Relaxed structures from a DFT study of the reaction HCl* → Cl* + H* on Al/Ni-terminated NiAl(110) precovered with 8.5 O per nm²

They can include metastable forms and reference structures, such as a clean host or a free molecule. Learned potentials proposed many of the starting structures, and made any amorphous part.

A slab (Al32Ni32O8), relaxed in rev-vdW-DF2 with the first 32 atoms held:
72
Lattice="9.9787 0 0 -3.3262 9.408 0 0 0 22.5" pbc="T T F"
Ni 0 0 6
Al 2.495 0 6
Ni 4.989 0 6
Al 7.484 0 6
Al -0.832 2.352 6
Ni 1.663 2.352 6
Al 4.158 2.352 6
Ni 6.652 2.352 6
Ni -1.663 4.704 6
Al 0.832 4.704 6
Ni 3.326 4.704 6
Al 5.821 4.704 6
Al -2.495 7.056 6
Ni 0 7.056 6
Al 2.495 7.056 6
Ni 4.989 7.056 6
Al 0.832 1.176 8.037
Ni 3.326 1.176 8.037
Al 5.821 1.176 8.037
Ni 8.316 1.176 8.037
Ni 0 3.528 8.037
Al 2.495 3.528 8.037
Ni 4.989 3.528 8.037
Al 7.484 3.528 8.037
Al -0.832 5.88 8.037
Ni 1.663 5.88 8.037
Al 4.158 5.88 8.037
Ni 6.653 5.88 8.037
Ni -1.663 8.232 8.037
Al 0.832 8.232 8.037
Ni 3.326 8.232 8.037
Al 5.821 8.232 8.037
Al 5.853 4.74 9.937
Al 7.463 0.015 10.014
Al -0.829 2.35 10.043
Al 0.856 4.689 10.029
Al -2.476 7.045 10.006
Al -0.849 9.356 9.951
Ni 5.025 0.001 10.142
Ni 9.924 0.007 10.082
Ni 6.641 2.349 10.085
Ni 1.673 2.371 10.109
Al 4.16 2.354 10.093
Ni -1.601 4.67 10.119
Ni 3.319 4.713 10.12
Ni 0.026 7.014 10.133
Al 2.495 7.058 10.06
Ni 4.958 7.083 10.094
Ni 3.156 0.916 11.829
Ni 8.411 1.075 11.914
Ni 0.075 3.492 11.912
Ni 5.217 3.81 11.86
Ni 1.7 5.822 11.907
Ni 6.667 5.871 11.85
Ni -1.728 8.242 11.913
Ni 3.358 8.269 11.911
Al 0.821 1.11 12.315
Al 5.899 8.199 12.305
Al 7.489 3.565 12.511
Al -0.942 5.943 12.544
Al 0.754 8.244 12.523
Al 4.273 5.895 12.598
Al 5.63 1.327 12.72
Al 2.739 3.32 12.834
O 4.221 2.361 13.108
O 7.217 1.942 13.195
O 1.236 2.54 13.299
O -1.108 4.341 13.275
O 2.915 5.001 13.295
O 0.495 6.671 13.26
O 4.609 7.487 13.303
O 2.122 9.08 13.263
